Relaxed structures from a DFT study of these cases:
- a 2-atom Sb cluster on bare TiN(100)
- a single Sb adatom on bare TiN(100)
- a 3-atom Sb cluster on bare TiN(100)
- a 4-atom Sb cluster on bare TiN(100)
- a 5-atom Sb cluster on bare TiN(100)
- a 6-atom Sb cluster on bare TiN(100)

They can include metastable forms and reference structures, such as a clean host or a free molecule. Learned potentials proposed many of the starting structures, and made any amorphous part.

A slab (N52Sb4Ti52), relaxed in RPBE with the first 52 atoms held:
108
Lattice="10.77 0 0 0 10.77 0 0 0 24.9" pbc="T T F"
N 0 0 2
Ti 2.071 0.414 2
N 4.142 0.828 2
Ti 6.214 1.243 2
N 8.285 1.657 2
Ti 10.356 2.071 2
N 1.657 2.485 2
Ti 3.728 2.9 2
N 5.799 3.314 2
Ti 7.87 3.728 2
N 9.942 4.142 2
Ti 1.243 4.556 2
N 3.314 4.971 2
Ti 5.385 5.385 2
N 7.456 5.799 2
Ti 9.527 6.214 2
N 0.828 6.628 2
Ti 2.9 7.042 2
N 4.971 7.456 2
Ti 7.042 7.87 2
N 9.113 8.285 2
Ti 0.414 8.699 2
N 2.485 9.113 2
Ti 4.556 9.527 2
N 6.628 9.942 2
Ti 8.699 10.356 2
Ti 0 0 4.112
N 2.071 0.414 4.112
Ti 4.142 0.828 4.112
N 6.214 1.243 4.112
Ti 8.285 1.657 4.112
N 10.356 2.071 4.112
Ti 1.657 2.485 4.112
N 3.728 2.9 4.112
Ti 5.799 3.314 4.112
N 7.87 3.728 4.112
Ti 9.942 4.142 4.112
N 1.243 4.556 4.112
Ti 3.314 4.971 4.112
N 5.385 5.385 4.112
Ti 7.456 5.799 4.112
N 9.527 6.214 4.112
Ti 0.828 6.628 4.112
N 2.9 7.042 4.112
Ti 4.971 7.456 4.112
N 7.042 7.87 4.112
Ti 9.113 8.285 4.112
N 0.414 8.699 4.112
Ti 2.485 9.113 4.112
N 4.556 9.527 4.112
Ti 6.628 9.942 4.112
N 8.699 10.356 4.112
N 10.767 0.006 6.299
Ti 2.048 0.429 6.299
N 4.139 0.83 6.283
Ti 6.228 1.248 6.273
N 8.286 1.657 6.304
Ti 10.344 2.079 6.288
N 1.651 2.485 6.3
Ti 3.72 2.897 6.276
N 5.802 3.314 6.284
Ti 7.889 3.717 6.279
N 9.943 4.14 6.304
Ti 1.228 4.538 6.281
N 3.312 4.968 6.286
Ti 5.392 5.381 6.272
N 7.46 5.795 6.283
Ti 9.532 6.197 6.271
N 0.828 6.627 6.282
Ti 2.897 7.039 6.272
N 4.971 7.456 6.278
Ti 7.044 7.871 6.274
N 9.114 8.286 6.285
Ti 0.41 8.709 6.272
N 2.481 9.117 6.282
Ti 4.552 9.531 6.267
N 6.628 9.943 6.283
Ti 8.709 10.378 6.28
Ti 4.139 0.834 8.305
Ti 5.805 3.312 8.311
Ti 3.324 4.969 8.312
Ti 7.459 5.8 8.311
Ti 0.83 6.634 8.308
Ti 4.97 7.455 8.302
Ti 9.116 8.278 8.309
Ti 2.479 9.113 8.306
Ti 6.619 9.939 8.308
Ti 10.762 0.016 8.404
N 10.348 2.076 8.368
Ti 1.638 2.486 8.407
Ti 9.94 4.142 8.45
N 1.267 4.581 8.389
N 8.685 10.325 8.389
N 2.087 0.404 8.451
N 6.2 1.24 8.465
Ti 8.285 1.659 8.451
N 3.732 2.902 8.47
N 7.865 3.731 8.485
N 5.386 5.387 8.474
N 9.524 6.225 8.465
N 2.902 7.045 8.47
N 7.039 7.869 8.47
N 0.415 8.697 8.469
N 4.556 9.525 8.469
Sb 8.863 0.572 11.182
Sb 0.405 4.025 11.177
Sb 0.992 1.13 11.513
Sb 9.841 2.421 13.162

A slab (N52Sb4Ti52), relaxed in PBEsol with the first 52 atoms held:
108
Lattice="10.77 0 0 0 10.77 0 0 0 24.9" pbc="T T F"
N 0 0 2
Ti 2.071 0.414 2
N 4.142 0.828 2
Ti 6.214 1.243 2
N 8.285 1.657 2
Ti 10.356 2.071 2
N 1.657 2.485 2
Ti 3.728 2.9 2
N 5.799 3.314 2
Ti 7.87 3.728 2
N 9.942 4.142 2
Ti 1.243 4.556 2
N 3.314 4.971 2
Ti 5.385 5.385 2
N 7.456 5.799 2
Ti 9.527 6.214 2
N 0.828 6.628 2
Ti 2.9 7.042 2
N 4.971 7.456 2
Ti 7.042 7.87 2
N 9.113 8.285 2
Ti 0.414 8.699 2
N 2.485 9.113 2
Ti 4.556 9.527 2
N 6.628 9.942 2
Ti 8.699 10.356 2
Ti 0 0 4.112
N 2.071 0.414 4.112
Ti 4.142 0.828 4.112
N 6.214 1.243 4.112
Ti 8.285 1.657 4.112
N 10.356 2.071 4.112
Ti 1.657 2.485 4.112
N 3.728 2.9 4.112
Ti 5.799 3.314 4.112
N 7.87 3.728 4.112
Ti 9.942 4.142 4.112
N 1.243 4.556 4.112
Ti 3.314 4.971 4.112
N 5.385 5.385 4.112
Ti 7.456 5.799 4.112
N 9.527 6.214 4.112
Ti 0.828 6.628 4.112
N 2.9 7.042 4.112
Ti 4.971 7.456 4.112
N 7.042 7.87 4.112
Ti 9.113 8.285 4.112
N 0.414 8.699 4.112
Ti 2.485 9.113 4.112
N 4.556 9.527 4.112
Ti 6.628 9.942 4.112
N 8.699 10.356 4.112
N 10.766 0.006 6.236
Ti 2.041 0.432 6.235
N 4.139 0.829 6.227
Ti 6.228 1.248 6.206
N 8.286 1.658 6.241
Ti 10.345 2.079 6.218
N 1.652 2.485 6.237
Ti 3.719 2.896 6.209
N 5.801 3.314 6.225
Ti 7.888 3.719 6.21
N 9.943 4.141 6.241
Ti 1.23 4.533 6.219
N 3.312 4.967 6.23
Ti 5.391 5.382 6.207
N 7.46 5.797 6.224
Ti 9.533 6.199 6.207
N 0.828 6.627 6.226
Ti 2.897 7.038 6.207
N 4.971 7.456 6.221
Ti 7.044 7.871 6.211
N 9.114 8.286 6.229
Ti 0.409 8.71 6.206
N 2.48 9.116 6.227
Ti 4.551 9.53 6.203
N 6.628 9.944 6.227
Ti 8.714 10.379 6.219
Ti 4.139 0.834 8.206
N 10.344 2.08 8.246
Ti 5.806 3.311 8.207
Ti 3.32 4.966 8.214
Ti 7.461 5.8 8.207
Ti 0.829 6.631 8.21
Ti 4.969 7.455 8.2
Ti 9.116 8.282 8.212
Ti 2.477 9.114 8.207
Ti 6.622 9.942 8.21
Ti 10.762 0.021 8.309
N 2.098 0.397 8.319
N 6.199 1.242 8.347
Ti 8.289 1.664 8.32
Ti 1.635 2.484 8.312
N 3.735 2.902 8.345
Ti 9.937 4.137 8.32
N 1.27 4.59 8.273
N 9.522 6.226 8.347
N 0.415 8.695 8.344
N 4.557 9.524 8.349
N 8.677 10.32 8.274
N 7.866 3.731 8.369
N 5.387 5.386 8.355
N 2.901 7.045 8.351
N 7.037 7.868 8.352
Sb 9.001 0.491 10.886
Sb 0.532 3.932 10.882
Sb 1.142 1.031 11.078
Sb 10.095 2.251 12.838

A slab (N52Sb5Ti52), relaxed in r2SCAN+rVV10 with the first 52 atoms held:
109
Lattice="10.77 0 0 0 10.77 0 0 0 24.9" pbc="T T F"
N 0 0 2
Ti 2.071 0.414 2
N 4.142 0.828 2
Ti 6.214 1.243 2
N 8.285 1.657 2
Ti 10.356 2.071 2
N 1.657 2.485 2
Ti 3.728 2.9 2
N 5.799 3.314 2
Ti 7.87 3.728 2
N 9.942 4.142 2
Ti 1.243 4.556 2
N 3.314 4.971 2
Ti 5.385 5.385 2
N 7.456 5.799 2
Ti 9.527 6.214 2
N 0.828 6.628 2
Ti 2.9 7.042 2
N 4.971 7.456 2
Ti 7.042 7.87 2
N 9.113 8.285 2
Ti 0.414 8.699 2
N 2.485 9.113 2
Ti 4.556 9.527 2
N 6.628 9.942 2
Ti 8.699 10.356 2
Ti 0 0 4.112
N 2.071 0.414 4.112
Ti 4.142 0.828 4.112
N 6.214 1.243 4.112
Ti 8.285 1.657 4.112
N 10.356 2.071 4.112
Ti 1.657 2.485 4.112
N 3.728 2.9 4.112
Ti 5.799 3.314 4.112
N 7.87 3.728 4.112
Ti 9.942 4.142 4.112
N 1.243 4.556 4.112
Ti 3.314 4.971 4.112
N 5.385 5.385 4.112
Ti 7.456 5.799 4.112
N 9.527 6.214 4.112
Ti 0.828 6.628 4.112
N 2.9 7.042 4.112
Ti 4.971 7.456 4.112
N 7.042 7.87 4.112
Ti 9.113 8.285 4.112
N 0.414 8.699 4.112
Ti 2.485 9.113 4.112
N 4.556 9.527 4.112
Ti 6.628 9.942 4.112
N 8.699 10.356 4.112
Ti 2.095 0.414 6.222
Ti 10.333 2.061 6.22
N 1.658 2.48 6.242
Ti 3.756 2.899 6.235
Ti 7.851 3.715 6.239
N 9.943 4.136 6.245
Ti 1.257 4.553 6.225
Ti 5.391 5.372 6.239
Ti 9.521 6.206 6.233
N 0.829 6.623 6.243
Ti 2.903 7.036 6.232
Ti 7.042 7.874 6.233
N 9.109 8.283 6.248
Ti 0.406 8.692 6.229
N 2.488 9.111 6.244
Ti 4.574 9.546 6.234
Ti 8.67 10.36 6.234
N 10.767 10.765 6.243
N 4.145 0.831 6.257
Ti 6.21 1.253 6.25
N 8.28 1.655 6.259
N 5.8 3.322 6.276
N 3.32 4.968 6.262
N 7.456 5.797 6.265
N 4.972 7.459 6.252
N 6.624 9.948 6.273
Ti 10.762 0.001 8.234
Ti 1.659 2.469 8.236
Ti 9.95 4.122 8.241
Ti 0.837 6.617 8.243
Ti 4.968 7.468 8.246
Ti 9.11 8.275 8.25
Ti 2.481 9.12 8.24
N 2.049 0.397 8.339
N 6.203 1.297 8.302
N 10.38 2.061 8.335
N 3.688 2.875 8.251
N 7.917 3.721 8.253
Ti 3.324 4.955 8.333
N 5.377 5.429 8.287
Ti 7.457 5.785 8.334
Ti 4.158 0.824 8.371
Ti 8.268 1.642 8.377
N 1.243 4.547 8.383
N 9.535 6.206 8.385
N 2.897 7.041 8.387
N 7.042 7.869 8.393
N 0.415 8.691 8.384
N 4.543 9.517 8.369
Ti 6.629 9.933 8.359
N 8.716 10.343 8.366
Ti 5.794 3.359 8.485
Sb 4.266 4 11.077
Sb 6.962 4.56 11.087
Sb 6.491 0.012 11.263
Sb 3.977 1.214 11.285
Sb 8.325 2.109 11.282

A slab (N52Sb5Ti52), relaxed in r2SCAN+rVV10 with the first 52 atoms held:
109
Lattice="10.77 0 0 0 10.77 0 0 0 24.9" pbc="T T F"
N 0 0 2
Ti 2.071 0.414 2
N 4.142 0.828 2
Ti 6.214 1.243 2
N 8.285 1.657 2
Ti 10.356 2.071 2
N 1.657 2.485 2
Ti 3.728 2.9 2
N 5.799 3.314 2
Ti 7.87 3.728 2
N 9.942 4.142 2
Ti 1.243 4.556 2
N 3.314 4.971 2
Ti 5.385 5.385 2
N 7.456 5.799 2
Ti 9.527 6.214 2
N 0.828 6.628 2
Ti 2.9 7.042 2
N 4.971 7.456 2
Ti 7.042 7.87 2
N 9.113 8.285 2
Ti 0.414 8.699 2
N 2.485 9.113 2
Ti 4.556 9.527 2
N 6.628 9.942 2
Ti 8.699 10.356 2
Ti 0 0 4.112
N 2.071 0.414 4.112
Ti 4.142 0.828 4.112
N 6.214 1.243 4.112
Ti 8.285 1.657 4.112
N 10.356 2.071 4.112
Ti 1.657 2.485 4.112
N 3.728 2.9 4.112
Ti 5.799 3.314 4.112
N 7.87 3.728 4.112
Ti 9.942 4.142 4.112
N 1.243 4.556 4.112
Ti 3.314 4.971 4.112
N 5.385 5.385 4.112
Ti 7.456 5.799 4.112
N 9.527 6.214 4.112
Ti 0.828 6.628 4.112
N 2.9 7.042 4.112
Ti 4.971 7.456 4.112
N 7.042 7.87 4.112
Ti 9.113 8.285 4.112
N 0.414 8.699 4.112
Ti 2.485 9.113 4.112
N 4.556 9.527 4.112
Ti 6.628 9.942 4.112
N 8.699 10.356 4.112
Ti 2.069 0.42 6.23
Ti 6.197 1.233 6.22
N 8.286 1.656 6.244
Ti 10.378 2.056 6.226
Ti 3.715 2.878 6.226
N 5.799 3.31 6.243
Ti 7.878 3.727 6.22
N 9.945 4.141 6.244
Ti 1.247 4.545 6.226
N 3.315 4.966 6.242
Ti 5.382 5.385 6.227
N 7.459 5.8 6.239
Ti 9.535 6.223 6.224
Ti 2.895 7.048 6.23
Ti 7.033 7.872 6.23
N 9.113 8.29 6.246
Ti 0.425 8.724 6.245
Ti 4.535 9.539 6.246
N 6.626 9.941 6.248
Ti 8.714 10.359 6.225
N -0.001 0 6.258
N 4.141 0.824 6.254
N 1.657 2.485 6.252
N 0.83 6.633 6.264
N 4.966 7.458 6.264
N 2.482 9.118 6.27
Ti 8.289 1.653 8.238
Ti 5.817 3.306 8.237
Ti 9.946 4.138 8.24
Ti 3.326 4.895 8.244
Ti 7.468 5.793 8.237
Ti 9.1 8.295 8.246
Ti 6.618 9.95 8.247
N 2.068 0.417 8.313
N 10.334 2.087 8.345
N 1.238 4.56 8.334
Ti 0.784 6.624 8.299
N 2.907 7.019 8.289
Ti 5.012 7.453 8.296
Ti 2.477 9.185 8.35
Ti 10.765 0.007 8.377
Ti 4.139 0.847 8.37
N 6.232 1.244 8.351
Ti 1.644 2.483 8.357
N 3.746 2.911 8.352
N 7.872 3.725 8.384
N 5.395 5.371 8.363
N 9.528 6.212 8.398
N 7.041 7.869 8.402
N 0.404 8.697 8.35
N 4.562 9.523 8.353
N 8.681 10.355 8.352
Sb 2.862 7.002 10.501
Sb 1.683 2.377 11.241
Sb 0.013 0.09 11.309
Sb 4.102 0.902 11.3
Sb 2.409 9.491 11.79

A slab (N52Sb5Ti52), relaxed in r2SCAN+rVV10 with the first 52 atoms held:
109
Lattice="10.77 0 0 0 10.77 0 0 0 24.9" pbc="T T F"
N 0 0 2
Ti 2.071 0.414 2
N 4.142 0.828 2
Ti 6.214 1.243 2
N 8.285 1.657 2
Ti 10.356 2.071 2
N 1.657 2.485 2
Ti 3.728 2.9 2
N 5.799 3.314 2
Ti 7.87 3.728 2
N 9.942 4.142 2
Ti 1.243 4.556 2
N 3.314 4.971 2
Ti 5.385 5.385 2
N 7.456 5.799 2
Ti 9.527 6.214 2
N 0.828 6.628 2
Ti 2.9 7.042 2
N 4.971 7.456 2
Ti 7.042 7.87 2
N 9.113 8.285 2
Ti 0.414 8.699 2
N 2.485 9.113 2
Ti 4.556 9.527 2
N 6.628 9.942 2
Ti 8.699 10.356 2
Ti 0 0 4.112
N 2.071 0.414 4.112
Ti 4.142 0.828 4.112
N 6.214 1.243 4.112
Ti 8.285 1.657 4.112
N 10.356 2.071 4.112
Ti 1.657 2.485 4.112
N 3.728 2.9 4.112
Ti 5.799 3.314 4.112
N 7.87 3.728 4.112
Ti 9.942 4.142 4.112
N 1.243 4.556 4.112
Ti 3.314 4.971 4.112
N 5.385 5.385 4.112
Ti 7.456 5.799 4.112
N 9.527 6.214 4.112
Ti 0.828 6.628 4.112
N 2.9 7.042 4.112
Ti 4.971 7.456 4.112
N 7.042 7.87 4.112
Ti 9.113 8.285 4.112
N 0.414 8.699 4.112
Ti 2.485 9.113 4.112
N 4.556 9.527 4.112
Ti 6.628 9.942 4.112
N 8.699 10.356 4.112
Ti 2.052 0.409 6.229
N 4.146 0.827 6.248
Ti 6.242 1.227 6.229
Ti 10.345 2.042 6.23
N 1.656 2.48 6.248
Ti 3.736 2.895 6.232
N 5.804 3.311 6.248
Ti 7.876 3.712 6.23
N 9.941 4.14 6.249
Ti 1.242 4.549 6.231
N 3.315 4.97 6.241
Ti 5.389 5.391 6.23
N 7.458 5.8 6.249
Ti 9.522 6.234 6.226
N 0.825 6.629 6.245
Ti 2.892 7.042 6.222
N 4.973 7.46 6.247
Ti 7.061 7.895 6.23
Ti 0.392 8.711 6.23
N 2.485 9.112 6.246
Ti 4.574 9.532 6.23
Ti 8.704 10.353 6.243
N 8.286 1.655 6.261
N 9.111 8.285 6.257
N 6.63 9.944 6.26
N 0 10.769 6.257
Ti 4.148 0.822 8.242
Ti 5.809 3.316 8.244
Ti 9.937 4.137 8.242
Ti 3.318 4.969 8.24
Ti 7.456 5.803 8.25
Ti 0.826 6.623 8.242
Ti 4.969 7.464 8.243
Ti 2.479 9.112 8.24
N 6.202 1.252 8.337
N 10.361 2.096 8.307
Ti 1.663 2.483 8.252
N 7.018 7.859 8.306
N 8.707 10.35 8.339
N 2.093 0.411 8.357
Ti 8.287 1.638 8.381
N 3.732 2.899 8.389
N 7.869 3.748 8.352
N 1.246 4.554 8.386
N 5.386 5.386 8.386
N 9.537 6.195 8.355
N 2.9 7.039 8.384
Ti 9.128 8.289 8.372
N 0.425 8.69 8.38
N 4.537 9.521 8.352
Ti 6.648 9.948 8.38
Ti 0.001 10.756 8.372
Sb 0.032 0.817 11.151
Sb 8.382 7.924 11.152
Sb 8.147 1.78 11.32
Sb 6.463 9.998 11.319
Sb 9.13 10.061 12.812

A slab (N52Sb5Ti52), relaxed in RPBE with the first 52 atoms held:
109
Lattice="10.77 0 0 0 10.77 0 0 0 24.9" pbc="T T F"
N 0 0 2
Ti 2.071 0.414 2
N 4.142 0.828 2
Ti 6.214 1.243 2
N 8.285 1.657 2
Ti 10.356 2.071 2
N 1.657 2.485 2
Ti 3.728 2.9 2
N 5.799 3.314 2
Ti 7.87 3.728 2
N 9.942 4.142 2
Ti 1.243 4.556 2
N 3.314 4.971 2
Ti 5.385 5.385 2
N 7.456 5.799 2
Ti 9.527 6.214 2
N 0.828 6.628 2
Ti 2.9 7.042 2
N 4.971 7.456 2
Ti 7.042 7.87 2
N 9.113 8.285 2
Ti 0.414 8.699 2
N 2.485 9.113 2
Ti 4.556 9.527 2
N 6.628 9.942 2
Ti 8.699 10.356 2
Ti 0 0 4.112
N 2.071 0.414 4.112
Ti 4.142 0.828 4.112
N 6.214 1.243 4.112
Ti 8.285 1.657 4.112
N 10.356 2.071 4.112
Ti 1.657 2.485 4.112
N 3.728 2.9 4.112
Ti 5.799 3.314 4.112
N 7.87 3.728 4.112
Ti 9.942 4.142 4.112
N 1.243 4.556 4.112
Ti 3.314 4.971 4.112
N 5.385 5.385 4.112
Ti 7.456 5.799 4.112
N 9.527 6.214 4.112
Ti 0.828 6.628 4.112
N 2.9 7.042 4.112
Ti 4.971 7.456 4.112
N 7.042 7.87 4.112
Ti 9.113 8.285 4.112
N 0.414 8.699 4.112
Ti 2.485 9.113 4.112
N 4.556 9.527 4.112
Ti 6.628 9.942 4.112
N 8.699 10.356 4.112
Ti 2.095 0.414 6.269
N 4.145 0.831 6.3
Ti 6.21 1.254 6.301
N 8.28 1.655 6.301
Ti 10.334 2.061 6.267
N 1.659 2.481 6.28
Ti 3.755 2.898 6.283
N 5.8 3.32 6.319
Ti 7.852 3.715 6.288
N 9.941 4.137 6.282
Ti 1.255 4.554 6.269
N 3.319 4.969 6.301
Ti 5.391 5.37 6.288
N 7.455 5.797 6.304
Ti 9.521 6.207 6.278
N 0.829 6.624 6.28
Ti 2.903 7.037 6.278
N 4.972 7.457 6.289
Ti 7.041 7.874 6.28
N 9.109 8.284 6.285
Ti 0.407 8.693 6.273
N 2.488 9.112 6.28
Ti 4.572 9.545 6.283
N 6.625 9.948 6.315
Ti 8.673 10.361 6.283
N 10.768 10.766 6.279
Ti 10.763 0 8.299
Ti 1.656 2.47 8.301
N 3.697 2.88 8.344
N 7.908 3.722 8.347
Ti 9.952 4.127 8.307
Ti 0.835 6.62 8.309
Ti 4.968 7.468 8.312
Ti 9.111 8.275 8.316
Ti 2.481 9.118 8.305
N 2.05 0.4 8.43
Ti 4.155 0.825 8.445
N 6.205 1.288 8.402
Ti 8.272 1.645 8.45
N 10.379 2.063 8.427
Ti 3.318 4.959 8.397
N 5.378 5.423 8.382
Ti 7.46 5.789 8.399
Ti 6.629 9.934 8.422
N 1.242 4.549 8.473
N 9.535 6.207 8.475
N 2.897 7.042 8.478
N 7.042 7.869 8.484
N 0.415 8.692 8.472
N 4.543 9.517 8.457
N 8.715 10.343 8.454
Ti 5.792 3.36 8.562
Sb 4.247 4.003 11.27
Sb 6.979 4.562 11.275
Sb 3.953 1.185 11.467
Sb 8.356 2.085 11.467
Sb 6.494 10.749 11.464

A slab (N52Sb5Ti52), relaxed in PBEsol with the first 52 atoms held:
109
Lattice="10.77 0 0 0 10.77 0 0 0 24.9" pbc="T T F"
N 0 0 2
Ti 2.071 0.414 2
N 4.142 0.828 2
Ti 6.214 1.243 2
N 8.285 1.657 2
Ti 10.356 2.071 2
N 1.657 2.485 2
Ti 3.728 2.9 2
N 5.799 3.314 2
Ti 7.87 3.728 2
N 9.942 4.142 2
Ti 1.243 4.556 2
N 3.314 4.971 2
Ti 5.385 5.385 2
N 7.456 5.799 2
Ti 9.527 6.214 2
N 0.828 6.628 2
Ti 2.9 7.042 2
N 4.971 7.456 2
Ti 7.042 7.87 2
N 9.113 8.285 2
Ti 0.414 8.699 2
N 2.485 9.113 2
Ti 4.556 9.527 2
N 6.628 9.942 2
Ti 8.699 10.356 2
Ti 0 0 4.112
N 2.071 0.414 4.112
Ti 4.142 0.828 4.112
N 6.214 1.243 4.112
Ti 8.285 1.657 4.112
N 10.356 2.071 4.112
Ti 1.657 2.485 4.112
N 3.728 2.9 4.112
Ti 5.799 3.314 4.112
N 7.87 3.728 4.112
Ti 9.942 4.142 4.112
N 1.243 4.556 4.112
Ti 3.314 4.971 4.112
N 5.385 5.385 4.112
Ti 7.456 5.799 4.112
N 9.527 6.214 4.112
Ti 0.828 6.628 4.112
N 2.9 7.042 4.112
Ti 4.971 7.456 4.112
N 7.042 7.87 4.112
Ti 9.113 8.285 4.112
N 0.414 8.699 4.112
Ti 2.485 9.113 4.112
N 4.556 9.527 4.112
Ti 6.628 9.942 4.112
N 8.699 10.356 4.112
Ti 2.093 0.415 6.204
N 4.145 0.831 6.237
Ti 6.21 1.251 6.228
N 8.28 1.655 6.239
Ti 10.335 2.062 6.202
N 1.658 2.481 6.223
Ti 3.753 2.899 6.22
Ti 7.852 3.715 6.224
N 9.942 4.136 6.224
Ti 1.255 4.554 6.204
N 3.319 4.968 6.239
Ti 5.39 5.373 6.221
N 7.456 5.797 6.24
Ti 9.522 6.207 6.209
N 0.829 6.624 6.222
Ti 2.903 7.037 6.209
N 4.972 7.458 6.229
Ti 7.042 7.874 6.211
N 9.109 8.284 6.226
Ti 0.407 8.694 6.206
N 2.487 9.112 6.223
Ti 4.57 9.545 6.215
N 6.625 9.947 6.246
Ti 8.674 10.361 6.215
N 10.768 10.767 6.222
N 5.8 3.321 6.251
Ti 10.764 0.001 8.199
Ti 1.658 2.47 8.2
N 3.683 2.876 8.243
N 7.923 3.724 8.245
Ti 9.948 4.124 8.205
Ti 0.834 6.62 8.203
Ti 4.968 7.466 8.208
Ti 9.112 8.278 8.21
Ti 2.482 9.119 8.202
N 2.048 0.397 8.318
Ti 4.157 0.823 8.313
N 6.204 1.289 8.286
Ti 8.27 1.642 8.318
N 10.38 2.061 8.315
Ti 3.32 4.96 8.279
N 5.376 5.432 8.274
Ti 7.458 5.793 8.279
N 4.543 9.514 8.34
Ti 6.63 9.931 8.293
N 8.717 10.341 8.338
Ti 5.795 3.348 8.377
N 1.241 4.55 8.35
N 9.537 6.21 8.352
N 2.895 7.044 8.355
N 7.044 7.87 8.359
N 0.415 8.691 8.351
Sb 4.286 3.944 10.992
Sb 6.965 4.496 10.994
Sb 6.489 0.015 11.182
Sb 3.983 1.178 11.257
Sb 8.333 2.072 11.255

A slab (N52Sb5Ti52), relaxed in RPBE with the first 52 atoms held:
109
Lattice="10.77 0 0 0 10.77 0 0 0 24.9" pbc="T T F"
N 0 0 2
Ti 2.071 0.414 2
N 4.142 0.828 2
Ti 6.214 1.243 2
N 8.285 1.657 2
Ti 10.356 2.071 2
N 1.657 2.485 2
Ti 3.728 2.9 2
N 5.799 3.314 2
Ti 7.87 3.728 2
N 9.942 4.142 2
Ti 1.243 4.556 2
N 3.314 4.971 2
Ti 5.385 5.385 2
N 7.456 5.799 2
Ti 9.527 6.214 2
N 0.828 6.628 2
Ti 2.9 7.042 2
N 4.971 7.456 2
Ti 7.042 7.87 2
N 9.113 8.285 2
Ti 0.414 8.699 2
N 2.485 9.113 2
Ti 4.556 9.527 2
N 6.628 9.942 2
Ti 8.699 10.356 2
Ti 0 0 4.112
N 2.071 0.414 4.112
Ti 4.142 0.828 4.112
N 6.214 1.243 4.112
Ti 8.285 1.657 4.112
N 10.356 2.071 4.112
Ti 1.657 2.485 4.112
N 3.728 2.9 4.112
Ti 5.799 3.314 4.112
N 7.87 3.728 4.112
Ti 9.942 4.142 4.112
N 1.243 4.556 4.112
Ti 3.314 4.971 4.112
N 5.385 5.385 4.112
Ti 7.456 5.799 4.112
N 9.527 6.214 4.112
Ti 0.828 6.628 4.112
N 2.9 7.042 4.112
Ti 4.971 7.456 4.112
N 7.042 7.87 4.112
Ti 9.113 8.285 4.112
N 0.414 8.699 4.112
Ti 2.485 9.113 4.112
N 4.556 9.527 4.112
Ti 6.628 9.942 4.112
N 8.699 10.356 4.112
N 0.001 0.001 6.303
Ti 2.069 0.42 6.283
N 4.141 0.824 6.3
Ti 6.196 1.233 6.267
N 8.285 1.656 6.28
Ti 10.376 2.057 6.274
N 1.656 2.484 6.298
Ti 3.716 2.879 6.273
N 5.799 3.31 6.278
Ti 7.878 3.727 6.263
N 9.944 4.141 6.28
Ti 1.245 4.544 6.272
N 3.314 4.966 6.282
Ti 5.383 5.386 6.271
N 7.459 5.8 6.276
Ti 9.534 6.223 6.27
N 0.831 6.633 6.306
Ti 2.896 7.049 6.275
N 4.966 7.459 6.306
Ti 7.035 7.874 6.276
N 9.114 8.29 6.286
Ti 0.422 8.723 6.294
N 2.483 9.118 6.315
Ti 4.538 9.538 6.295
N 6.626 9.941 6.287
Ti 8.713 10.358 6.274
Ti 8.287 1.656 8.3
Ti 5.816 3.308 8.299
Ti 9.943 4.142 8.304
Ti 3.322 4.904 8.311
Ti 7.467 5.795 8.303
Ti 9.102 8.296 8.317
Ti 6.619 9.949 8.314
N 2.068 0.418 8.412
Ti 4.141 0.843 8.448
N 6.232 1.245 8.442
N 10.332 2.088 8.432
Ti 1.646 2.483 8.433
N 3.746 2.911 8.439
N 1.238 4.559 8.423
N 5.396 5.371 8.448
Ti 0.794 6.623 8.37
N 2.908 7.012 8.367
Ti 5.006 7.45 8.371
N 0.404 8.698 8.44
Ti 2.477 9.176 8.425
N 4.562 9.524 8.441
N 8.681 10.356 8.445
Ti 10.765 0.007 8.453
N 7.872 3.727 8.47
N 9.528 6.213 8.487
N 7.041 7.869 8.492
Sb 2.88 7.034 10.652
Sb 1.671 2.419 11.419
Sb 10.752 0.108 11.496
Sb 4.117 0.94 11.496
Sb 2.405 9.514 12.041
